Relaxed structures: Fddd Ag2SO4(011) on F-43m GaN(110)

1 cell of Ag2SO4(011) on 3 of GaN(110), with [100] along [1-1-2]; the film is strained by −3.8% and −4.6% in the plane and +7.2% along its normal. The learned potential PET-MAD placed the film on the substrate, for up to three pairs of terminations. DFT then relaxed up to 6 Å on each side of the interface, with the rest of the substrate held and the rest of the film rigid, and the same atoms of each slab alone.

The interface (20 Ag, 36 Ga, 36 N, 40 O and 10 S atoms), relaxed in r2SCAN+rVV10:
142
Lattice="3.1795 4.4965 0 -6.359 4.4965 0 0 0 53.76" pbc="T T F"
N -3.177 3.362 7.404
N 0.003 3.362 7.404
N -3.177 7.858 7.404
Ga -1.588 2.466 7.633
Ga 1.592 2.466 7.633
Ga -1.588 6.962 7.633
Ga 0.002 0.015 8.962
Ga -3.177 4.512 8.962
Ga 0.002 4.512 8.962
N -4.768 5.612 9.002
N -1.588 5.612 9.002
N 1.591 5.612 9.002
Ga -1.589 2.258 10.614
Ga 1.591 2.258 10.614
N -3.179 3.382 10.587
N 0.001 3.382 10.587
Ga -1.589 6.754 10.614
N -3.179 7.878 10.587
Ga 0 0 12.18
N -1.59 1.124 12.18
Ga -3.179 4.497 12.18
Ga 0 4.497 12.18
N -4.769 5.621 12.18
N -1.59 5.621 12.18
Ga -1.59 2.248 13.77
Ga 1.59 2.248 13.77
N -3.179 3.372 13.77
N 0 3.372 13.77
Ga -1.59 6.745 13.77
N -3.179 7.869 13.77
Ga 0 0 15.36
N -1.59 1.124 15.36
Ga -3.179 4.497 15.36
Ga 0 4.497 15.36
N -4.769 5.621 15.36
N -1.59 5.621 15.36
Ga -1.59 2.248 16.949
Ga 1.59 2.248 16.949
N -3.179 3.372 16.949
N 0 3.372 16.949
Ga -1.59 6.745 16.949
N -3.179 7.869 16.949
Ga 0 0 18.539
N -1.59 1.124 18.539
Ga -3.179 4.497 18.539
Ga 0 4.497 18.539
N -4.769 5.621 18.539
N -1.59 5.621 18.539
Ga -1.589 2.254 20.12
N -3.183 3.369 20.131
N 0.003 3.375 20.13
Ga -4.768 6.745 20.12
Ga -1.593 6.739 20.134
N -3.18 7.866 20.122
N -1.582 1.134 21.703
Ga -6.353 4.498 21.698
Ga -3.187 4.487 21.725
Ga 0 4.517 21.705
N -4.77 5.622 21.699
N -1.599 5.616 21.717
Ga -1.579 2.281 23.288
Ga 1.587 2.274 23.279
N -3.2 3.343 23.332
N 0.011 3.392 23.318
N -3.172 7.849 23.288
Ga -1.602 6.705 23.363
Ga 0.02 0.079 24.758
N -1.557 1.107 24.817
Ga -3.193 4.596 24.823
Ga -0.021 4.672 24.794
N -4.779 5.612 24.789
N -1.62 5.575 24.924
Ag -1.46 2.376 26.539
O -2.946 8.076 26.488
Ag 1.423 2.142 26.629
O -3.681 3.583 26.605
O 0.519 4.752 27.128
S -1.76 7.982 27.401
O -1.813 6.726 28.151
O -1.269 3.701 28.379
S 0.139 4.192 28.424
O -4.994 4.638 28.35
O 1.034 3.005 28.718
Ag -0.506 1.264 29.52
O 0.343 5.16 29.523
Ag -2.908 4.883 29.551
Ag -0.943 6.846 30.474
Ag 2.081 3.268 30.807
O -4.651 5.505 31.041
O -1.689 2.968 31.071
O -0.344 0.429 32.157
O -1.749 5.123 32.156
S -1.257 3.732 32.267
S -5.225 4.887 32.265
O -4.735 3.495 32.374
O 0.221 3.694 32.377
O -1.838 3.121 33.491
O -4.815 5.627 33.487
Ag 1.225 5.256 33.887
Ag -2.643 6.52 33.89
Ag 0.255 2.579 34.881
Ag -3.619 3.841 34.885
O 2.425 3.471 35.284
O -0.553 5.975 35.28
O -0.838 1.107 36.394
O -2.614 5.406 36.396
S 2.833 4.212 36.506
S -1.135 5.367 36.504
O -0.645 3.975 36.613
O -5.228 4.175 36.616
O 2.252 3.602 37.73
O -0.725 6.107 37.726
Ag -1.733 2.503 38.129
Ag -4.224 5.737 38.126
Ag 0.47 4.321 39.124
Ag -2.014 7.556 39.12
O 0.357 1.959 39.519
O -3.024 3.952 39.523
O -1.703 1.39 40.635
O -3.108 6.084 40.633
S -0.225 1.351 40.743
S -2.616 4.693 40.745
O -6.094 4.455 40.852
O -1.138 4.655 40.855
O 0.198 2.096 41.959
O -3.193 4.062 41.963
Ag -0.035 6.133 42.453
Ag -3.887 7.418 42.453
Ag -1.073 3.536 43.346
Ag -4.974 4.772 43.345
O 1.186 4.297 43.882
O -1.756 6.882 43.881
O -2.041 1.987 44.908
O -3.831 6.196 44.909
S 1.575 5.079 45.097
S -2.361 6.254 45.098
O -0.114 0.542 45.205
O -1.826 4.863 45.206
Ag 0.497 2.464 46.048
Ag -3.437 3.652 46.051
O 0.968 4.541 46.323
O -2.057 7.006 46.323

The strained slab of Fddd Ag2SO4(011) alone (20 Ag, 40 O and 10 S atoms), relaxed in r2SCAN+rVV10:
70
Lattice="3.1795 4.4965 0 -6.359 4.4965 0 0 0 33.6" pbc="T T F"
O 0.711 5.017 6.992
O -2.61 7.074 6.991
Ag -2.022 2.624 7.227
Ag -4.449 5.963 7.226
O -1.38 4.529 8.122
O -6.033 4.715 8.116
S 0.11 4.5 8.23
S -2.314 7.822 8.222
O 0.563 3.103 8.449
O -4.024 3.381 8.419
O 0.498 5.309 9.429
O -2.927 7.185 9.431
Ag -0.426 1.553 9.957
Ag -2.891 4.806 9.955
Ag 1.728 3.457 10.87
Ag -0.793 6.66 10.865
O -1.697 2.993 11.346
O -4.668 5.526 11.342
O -0.363 0.437 12.453
O -1.767 5.131 12.452
S -1.276 3.74 12.563
S -5.243 4.895 12.562
O -4.754 3.503 12.67
O 0.202 3.702 12.674
O -1.857 3.129 13.787
O -4.834 5.635 13.783
Ag 1.206 5.265 14.184
Ag -2.662 6.528 14.187
Ag 0.236 2.587 15.178
Ag -3.638 3.849 15.181
O 2.406 3.48 15.581
O -0.572 5.983 15.576
O -0.857 1.115 16.691
O -2.632 5.414 16.692
S 2.814 4.221 16.802
S -1.154 5.375 16.801
O -0.664 3.983 16.909
O -5.246 4.183 16.913
O 2.233 3.61 18.026
O -0.744 6.115 18.022
Ag -1.752 2.512 18.425
Ag -4.242 5.745 18.423
Ag 0.452 4.329 19.42
Ag -2.033 7.564 19.417
O 0.338 1.967 19.815
O -3.042 3.96 19.82
O -1.722 1.398 20.931
O -3.126 6.092 20.93
S -0.243 1.359 21.04
S -2.635 4.701 21.041
O -6.112 4.464 21.148
O -1.156 4.663 21.152
O 0.18 2.105 22.256
O -3.212 4.07 22.259
Ag -3.906 7.426 22.75
Ag -0.054 6.141 22.75
Ag -1.092 3.544 23.642
Ag -4.992 4.78 23.641
O 1.168 4.305 24.178
O -1.775 6.891 24.177
O -2.059 1.995 25.204
O -3.85 6.204 25.206
S 1.556 5.087 25.393
S -2.38 6.263 25.394
O -0.133 0.55 25.502
O -1.845 4.871 25.503
Ag 0.479 2.472 26.345
Ag -3.456 3.66 26.348
O 0.95 4.549 26.62
O -2.075 7.014 26.62
